Relaxed structures from a DFT study of an O vacancy near the interface of HfO2/SiO2 on Si(001)

They can include metastable forms and reference structures, such as a clean host or a free molecule. Learned potentials proposed many of the starting structures, and made any amorphous part.

A reaction's end (H5Hf33O129Si122, charge +1), relaxed in HSE06:
289
Lattice="10.8885 0 0 0 10.8885 0 1.0762 -0.3654 37.9438" pbc="T T T"
O 2.858 2.725 0.138
O 8.325 8.111 0.201
Si 4.035 3.848 0.29
Si 9.465 9.266 0.275
Si 1.6 1.729 0.421
Si 2.009 7.057 0.385
Si 4.104 9.392 0.426
Si 7.206 6.975 0.502
Si 7.512 1.801 0.587
Si 9.178 3.575 0.621
Si 2.83 0.055 1.621
Si 0.246 8.15 1.551
Si 8.486 0.018 1.719
Si 5.673 2.783 1.661
Si 3.032 5.463 1.718
Si 5.636 8.197 1.743
Si 8.31 5.389 1.803
Si 0.107 2.764 1.852
Si 4.271 1.382 2.982
Si 9.787 6.798 3
Si 1.531 9.536 3.002
Si 7.035 9.575 3.048
Si 1.563 4.162 3.067
Si 4.347 6.804 3.126
Si 9.788 1.296 3.191
Si 6.926 4.109 3.16
Si 5.632 0.031 4.381
Si 2.929 2.746 4.375
Si 8.353 2.711 4.432
Si 0.218 5.494 4.437
Si 2.917 8.193 4.38
Si 8.406 8.171 4.367
Si 5.647 5.472 4.535
Si 0.259 10.842 4.494
Si 1.608 1.38 5.785
Si 6.983 1.37 5.775
Si 4.252 4.088 5.799
Si 9.735 4.097 5.768
Si 7.06 6.843 5.801
Si 1.571 6.852 5.776
Si 4.287 9.548 5.757
Si 9.735 9.504 5.791
Si 8.364 0.006 7.105
Si 0.215 2.736 7.124
Si 5.639 2.737 7.13
Si 2.912 5.482 7.128
Si 5.664 8.199 7.13
Si 2.954 0.025 7.151
Si 8.396 5.457 7.155
Si 0.208 8.167 7.155
Si 4.316 1.387 8.515
Si 9.717 1.371 8.467
Si 1.564 4.124 8.481
Si 7 4.091 8.486
Si 4.295 6.821 8.484
Si 9.747 6.816 8.527
Si 1.571 9.539 8.489
Si 7.028 9.557 8.493
Si 11.059 -0.008 9.818
Si 8.347 2.717 9.84
Si 2.956 2.795 9.825
Si 5.648 5.454 9.847
Si 2.952 8.195 9.847
Si 5.696 0.034 9.858
Si 11.103 5.453 9.872
Si 8.37 8.189 9.862
Si 1.563 1.394 11.064
Si 9.689 4.094 11.178
Si 1.588 6.833 11.205
Si 6.989 6.828 11.201
Si 4.352 9.552 11.19
Si 7.025 1.371 11.276
Si 4.318 4.115 11.259
Si 9.706 9.552 11.251
Si 2.972 0.11 12.396
Si 11.061 2.669 12.423
Si 8.345 5.475 12.546
Si 5.675 2.74 12.647
Si 2.968 5.527 12.589
Si 5.68 8.189 12.61
Si 11.11 8.189 12.557
Si 8.331 -0.023 12.68
Si 1.528 4.062 13.698
Si 1.671 9.62 13.725
Si 4.274 1.339 13.939
Si 9.783 1.339 13.919
Si 9.728 6.832 13.904
Si 7.024 4.138 13.999
Si 4.264 6.921 14.032
Si 6.993 9.496 14.124
Si 0.565 0.2 15.14
Si 2.608 2.547 15.072
Si 10.931 5.205 15.052
Si 8.733 2.997 15.171
Si 3.283 8.774 15.186
Si 5.089 10.407 15.218
Si 5.87 5.772 15.293
Si 8.228 7.867 15.416
O 1.562 1.408 15.597
O 9.842 4.11 15.668
O 7.06 6.785 15.767
H 0.814 5.824 16.154
O 2.976 3.368 16.433
O 8.179 2.252 16.523
H 5.372 -0.075 16.626
O 11.221 10.269 16.55
O 5.155 5.363 16.705
O 2.489 8.632 16.655
O 8.92 8.148 16.898
Si 1.31 9.376 17.496
Si 7.875 2.748 18.019
Si 2.552 3.435 17.983
O 6.449 3.51 17.992
O 10.01 5.988 18.027
Si 5.309 4.644 18.124
Si 9.782 7.583 18.145
O 1.048 4.063 18.182
O 11.222 8.306 18.228
O 9.202 3.549 18.543
O 2.613 1.958 18.615
O 3.817 4.24 18.642
O 2.038 10.265 18.644
Si 10.469 4.582 18.695
O 7.567 1.501 18.978
O 5.947 5.594 19.285
Si 2.06 0.746 19.498
O 8.962 7.876 19.567
O 11.408 1.135 19.869
O 6.579 10.115 19.946
Si 7.518 0.53 20.239
O 10.623 4.847 20.284
O 9.084 0.104 20.483
Si 6.354 5.251 20.805
O 2.91 0.585 20.863
Si 10.36 0.906 21.038
Si 9.075 8.096 21.148
O 7.825 4.698 21.181
Hf 5.893 8.854 21.271
O 5.289 4.192 21.446
O 6.308 6.73 21.495
O 7.085 1.209 21.632
O 3.249 5.772 21.687
O 10.31 8.801 21.745
O 10.009 2.329 21.825
H 9.118 6.681 21.808
Hf 9.69 4.296 21.86
O 4.092 8.258 21.885
O 7.772 8.619 22.011
O 2.864 3.153 22.179
Si 3.892 4.381 22.205
O 1.527 7.672 22.223
O 10.987 0.205 22.352
Si 3 7.188 22.405
O 5.345 10.309 22.579
Hf 3.146 1.03 22.761
O 11.246 4.789 23.12
Hf 0.691 9.214 23.199
Hf 7.508 6.676 23.303
O 2.574 9.962 23.308
Hf 6.574 0.868 23.52
O 4.888 1.95 23.573
O 1.558 1.809 23.673
O 6.465 5.041 23.831
O 8.855 4.984 23.8
O 3.837 4.611 23.857
Hf 10.442 1.508 23.976
O 8.428 2.06 23.971
O 3.358 7.224 24.07
O 5.877 7.623 24.065
Hf 1.838 3.82 24.164
Hf 4.42 9.228 24.162
O 8.735 7.447 24.716
O 11.448 7.818 24.724
Hf 10.429 6.024 24.755
O 10.649 10.598 24.765
O 6.233 10.176 24.88
Hf 7.488 3.631 25.021
Hf 5.028 5.923 25.012
O 3.725 0.319 25.072
O 11.001 3.063 25.246
O 1.387 5.475 25.439
O 6.595 1.709 25.498
Hf 4.538 2.189 25.706
O 2.709 2.99 25.863
O 5.582 4.009 25.921
Hf 2.163 7.31 26.049
O 3.713 8.775 26.054
O 6.709 6.266 26.319
O 3.754 6.02 26.526
O 8.611 9.768 26.51
O 9.753 5.979 26.589
Hf 6.826 -0.245 26.762
Hf 8.306 7.587 26.765
Hf 10.527 10.419 26.831
O 1.463 0.771 26.86
O 7.995 3.764 26.898
O 1.296 9.124 26.896
Hf 3.021 10.471 26.947
O 9.935 1.454 27.042
Hf 0.942 2.708 27.175
O 4.713 0.9 27.335
O 6.518 8.822 27.554
Hf 6.524 4.929 27.914
O 9.991 7.929 27.988
O 1.95 6.892 28.083
O 7.271 1.151 28.167
O 10.393 3.923 28.191
O 2.262 3.767 28.314
Hf 8.884 2.5 28.392
O 4.923 3.69 28.464
Hf 3.395 5.453 28.519
O 8.027 6.201 28.54
Hf 9.954 5.859 28.765
O 5.232 6.397 28.848
O 2.774 9.728 28.898
O 10.614 10.32 28.886
Hf 0.838 8.507 28.998
Hf 5.607 1.889 29.209
O 0.915 1.868 29.348
O 7.315 3.48 29.404
Hf 5.785 8.34 29.401
O 5.424 10.495 29.639
O 3.738 1.513 29.882
O 11.058 6.936 30.106
Hf 2.35 2.962 30.216
O 9.272 1.873 30.268
O 2.889 5.09 30.381
O 7.391 8.22 30.384
Hf 3.638 10.379 30.542
Hf 10.897 0.482 30.605
O 9.554 4.656 30.743
O 4.433 8.494 30.895
O 0.889 9.355 30.895
O 5.858 2.503 31.236
Hf 7.935 3.246 31.418
O 1.947 0.852 31.595
O 1.061 3.678 31.669
Si 10.587 4.497 31.97
Si 7.722 8.403 31.955
O 3.512 3.38 32.062
O 7.074 4.924 32.089
O 9.18 7.836 32.2
Hf 11.167 7.864 32.172
O 9.881 0.106 32.285
O 2.412 7.207 32.255
O 7.477 9.947 32.332
Si 4.834 2.591 32.513
Hf 2.526 5.182 32.483
O 7.811 1.701 32.623
O 11.253 5.81 32.613
O 3.204 9.836 32.688
O 4.256 1.1 32.839
O 6.512 7.586 32.76
Si 8.411 0.248 32.942
Si 2.741 0.471 32.993
O 4.736 5.95 32.953
Hf 4.063 7.951 32.977
O 9.762 3.598 33.071
Si 6.386 5.937 33.109
O 5.433 3.291 33.849
O 11.182 8.72 33.944
O 1.923 0.782 34.306
O 2.444 5.218 34.43
O 7.192 5.839 34.515
O 8.264 0.072 34.558
Si 9.984 3.435 34.742
O 3.418 7.625 34.817
O 11.509 2.877 35.071
O 8.788 2.505 35.247
O 9.262 7.458 35.248
O 3.486 2.521 35.317
O 9.633 4.908 35.284
Si 5.11 2.781 35.387
Si 10.749 8.141 35.383
O 6.2 1.561 35.518
Si 1.954 1.946 35.452
Si 8.487 6.058 35.491
Si 2.446 6.466 35.458
Si 7.812 1.244 35.576
O 11.828 6.99 35.724
O 5.433 3.788 36.623
O 10.803 9.218 36.618
O 1.87 1.256 36.908
O 2.87 5.906 36.915
O 7.866 5.996 36.983
O 8.157 0.801 37.074
H 10.717 3.619 37.223
H 5.825 9.598 37.156
O 4.095 7.898 37.893

A reaction's end (H5Hf33O129Si122, charge +1), relaxed in HSE06:
289
Lattice="10.8885 0 0 0 10.8885 0 1.0762 -0.3654 37.9438" pbc="T T T"
O 2.851 2.725 0.145
O 8.314 8.114 0.205
Si 4.031 3.844 0.294
Si 9.46 9.262 0.276
Si 1.594 1.726 0.423
Si 2.002 7.053 0.386
Si 4.095 9.391 0.428
Si 7.199 6.973 0.502
Si 7.506 1.797 0.588
Si 9.169 3.573 0.624
Si 2.82 0.052 1.625
Si 0.236 8.143 1.553
Si 8.477 0.013 1.72
Si 5.665 2.776 1.664
Si 3.024 5.459 1.72
Si 5.625 8.194 1.743
Si 8.299 5.386 1.805
Si 0.097 2.76 1.852
Si 4.26 1.379 2.985
Si 9.775 6.795 3.003
Si 1.519 9.533 3.004
Si 7.023 9.572 3.048
Si 1.551 4.159 3.068
Si 4.334 6.803 3.127
Si 9.776 1.294 3.193
Si 6.914 4.106 3.162
Si 5.618 0.026 4.383
Si 2.915 2.742 4.376
Si 8.339 2.707 4.434
Si 0.203 5.488 4.439
Si 2.902 8.189 4.382
Si 8.391 8.167 4.369
Si 5.632 5.469 4.535
Si 0.244 10.837 4.495
Si 1.591 1.376 5.786
Si 6.967 1.367 5.776
Si 4.234 4.086 5.799
Si 9.719 4.093 5.77
Si 1.555 6.849 5.777
Si 7.043 6.84 5.803
Si 4.271 9.545 5.76
Si 9.718 9.502 5.793
Si 8.345 0.002 7.107
Si 5.62 2.734 7.129
Si 11.085 2.731 7.127
Si 2.894 5.477 7.129
Si 5.645 8.194 7.132
Si 2.935 0.021 7.153
Si 8.377 5.452 7.156
Si 11.078 8.162 7.155
Si 4.295 1.386 8.514
Si 9.697 1.367 8.47
Si 1.543 4.121 8.482
Si 6.979 4.088 8.487
Si 4.274 6.816 8.486
Si 9.725 6.814 8.528
Si 1.55 9.534 8.49
Si 7.008 9.554 8.495
Si 11.035 -0.018 9.82
Si 8.323 2.713 9.841
Si 2.933 2.79 9.825
Si 5.628 5.452 9.85
Si 2.928 8.188 9.849
Si 5.672 0.032 9.857
Si 11.079 5.449 9.872
Si 8.348 8.186 9.865
Si 1.538 1.385 11.06
Si 9.66 4.095 11.178
Si 1.558 6.83 11.208
Si 6.965 6.829 11.206
Si 4.329 9.549 11.187
Si 7.003 1.364 11.276
Si 4.293 4.113 11.259
Si 9.682 9.544 11.26
Si 2.942 0.097 12.393
Si 11.029 2.66 12.41
Si 5.651 2.735 12.641
Si 2.94 5.525 12.588
Si 8.323 5.483 12.553
Si 5.654 8.194 12.614
Si 11.081 8.179 12.572
Si 8.3 -0.034 12.687
Si 1.494 4.05 13.68
Si 1.641 9.615 13.734
Si 4.252 1.325 13.923
Si 9.756 1.334 13.914
Si 9.699 6.83 13.937
Si 6.993 4.142 13.989
Si 4.224 6.937 14.026
Si 6.969 9.486 14.144
Si 2.579 2.526 15.036
Si 0.529 0.192 15.146
Si 10.911 5.188 15.052
Si 8.705 2.999 15.153
Si 3.249 8.786 15.21
Si 5.063 10.408 15.224
Si 5.827 5.78 15.268
Si 8.196 7.858 15.469
O 1.533 1.399 15.589
O 9.822 4.092 15.685
O 7.021 6.769 15.781
H 0.824 5.795 16.139
O 2.962 3.354 16.389
O 8.13 2.248 16.5
H 5.343 -0.056 16.627
O 11.175 10.27 16.559
O 5.064 5.372 16.658
O 2.463 8.672 16.685
O 8.849 8.129 16.97
Si 1.255 9.381 17.523
Si 2.498 3.388 17.927
O 9.998 5.955 17.943
Si 7.75 2.723 17.974
O 6.347 3.523 17.953
O 0.955 3.944 18.086
Si 5.194 4.655 18.073
Si 9.746 7.544 18.195
O 11.185 8.277 18.221
O 2.639 1.917 18.555
O 9.029 3.608 18.57
O 3.709 4.257 18.606
Si 10.423 4.549 18.61
O 1.927 10.276 18.7
O 7.435 1.504 18.951
O 5.817 5.613 19.24
Si 2.056 0.775 19.516
O 9.006 7.711 19.659
O 0.573 1.314 19.925
H 8.161 4.238 19.914
O 6.688 10.083 19.983
Si 7.537 0.559 20.244
O 10.615 4.814 20.189
O 9.134 0.304 20.427
Si 6.276 5.228 20.727
O 7.804 4.524 20.789
O 2.934 0.611 20.859
Si 10.383 1.067 21.066
Si 9.175 7.711 21.302
Hf 6.031 8.804 21.299
O 5.301 4.145 21.434
O 6.392 6.62 21.501
O 7.086 1.24 21.63
O 3.307 5.778 21.674
O 10.269 8.747 21.786
O 10.06 2.482 21.902
Hf 9.859 4.517 21.921
O 4.199 8.238 21.913
O 1.603 7.724 22.149
O 7.83 8.493 22.09
O 2.861 3.169 22.189
Si 3.906 4.377 22.209
O 10.964 0.255 22.341
Si 3.055 7.203 22.387
O 5.439 10.274 22.577
Hf 3.153 1.03 22.772
O 11.374 4.912 23.107
Hf 0.692 9.215 23.148
O 2.608 9.973 23.277
Hf 7.592 6.704 23.37
Hf 6.6 0.859 23.52
O 4.908 1.94 23.57
O 1.581 1.821 23.698
O 8.912 4.947 23.823
O 6.525 5.021 23.816
O 3.877 4.608 23.856
Hf 10.454 1.523 23.994
O 8.439 2.012 23.995
O 3.378 7.218 24.058
O 5.9 7.621 24.077
Hf 4.455 9.216 24.13
Hf 1.887 3.822 24.198
O 11.499 7.814 24.687
Hf 10.464 6.041 24.802
O 8.788 7.447 24.799
O 10.677 10.598 24.757
O 6.239 10.176 24.9
Hf 7.512 3.61 25.026
Hf 5.077 5.916 25.003
O 3.728 0.337 25.066
O 11.019 3.116 25.234
O 6.607 1.703 25.512
O 1.421 5.48 25.476
Hf 4.567 2.177 25.709
O 2.74 3.005 25.878
O 5.611 4.006 25.915
Hf 2.207 7.323 26.035
O 3.738 8.789 26.035
O 6.746 6.258 26.323
O 3.799 6.031 26.517
O 8.633 9.772 26.534
O 9.804 5.983 26.639
Hf 6.841 -0.253 26.771
Hf 8.328 7.592 26.821
Hf 10.553 10.433 26.817
O 1.482 0.787 26.854
O 8.02 3.762 26.903
O 1.309 9.126 26.886
Hf 3.036 10.475 26.93
O 9.956 1.473 27.017
Hf 0.958 2.723 27.181
O 4.731 0.889 27.338
O 6.541 8.811 27.568
Hf 6.546 4.924 27.915
O 10.002 7.931 28.034
O 1.996 6.915 28.08
O 7.289 1.147 28.173
O 10.41 3.917 28.21
O 2.277 3.78 28.315
Hf 8.9 2.493 28.391
O 4.945 3.681 28.457
Hf 3.415 5.465 28.511
O 8.045 6.192 28.561
Hf 9.975 5.851 28.796
O 5.254 6.394 28.853
O 2.792 9.736 28.889
O 10.644 10.333 28.877
Hf 0.862 8.511 28.995
Hf 5.625 1.886 29.213
O 0.938 1.874 29.345
O 7.336 3.476 29.406
Hf 5.795 8.337 29.41
O 5.439 10.493 29.644
O 3.756 1.517 29.885
O 11.106 6.93 30.116
Hf 2.372 2.97 30.215
O 9.294 1.875 30.27
O 2.918 5.095 30.378
O 7.405 8.22 30.385
Hf 3.647 10.381 30.538
Hf 10.918 0.487 30.601
O 9.572 4.662 30.755
O 4.44 8.495 30.899
O 0.91 9.36 30.892
O 5.876 2.503 31.24
Hf 7.953 3.246 31.419
O 1.965 0.857 31.594
O 1.081 3.687 31.668
Si 10.607 4.501 31.98
Si 7.742 8.403 31.954
O 3.53 3.383 32.062
O 7.089 4.923 32.089
O 9.2 7.833 32.193
Hf 11.189 7.868 32.17
O 9.901 0.106 32.282
O 2.427 7.213 32.261
O 7.498 9.946 32.333
Si 4.85 2.594 32.515
Hf 2.547 5.188 32.479
O 7.832 1.701 32.624
O 11.271 5.814 32.623
O 3.219 9.84 32.691
O 4.27 1.105 32.847
O 6.531 7.586 32.761
Si 8.433 0.248 32.94
O 4.751 5.955 32.95
Si 2.756 0.476 32.993
Hf 4.078 7.957 32.981
O 9.782 3.598 33.077
Si 6.4 5.938 33.106
O 5.444 3.297 33.853
O 11.192 8.722 33.945
O 1.932 0.785 34.304
O 2.462 5.216 34.428
O 7.203 5.837 34.515
O 8.281 0.072 34.557
Si 9.997 3.436 34.748
O 3.433 7.625 34.821
O 11.521 2.879 35.078
O 9.271 7.457 35.248
O 3.496 2.517 35.322
O 8.8 2.505 35.251
O 9.642 4.908 35.291
Si 5.12 2.78 35.388
Si 10.759 8.139 35.382
O 6.212 1.561 35.515
Si 1.964 1.945 35.452
Si 8.495 6.057 35.491
Si 2.458 6.465 35.455
Si 7.824 1.243 35.574
O 11.839 6.989 35.72
O 5.438 3.782 36.629
O 10.807 9.212 36.622
O 1.873 1.252 36.907
O 2.873 5.902 36.916
O 7.867 5.995 36.981
O 8.159 0.798 37.073
H 10.71 3.617 37.227
H 5.814 9.598 37.158
O 4.083 7.898 37.898
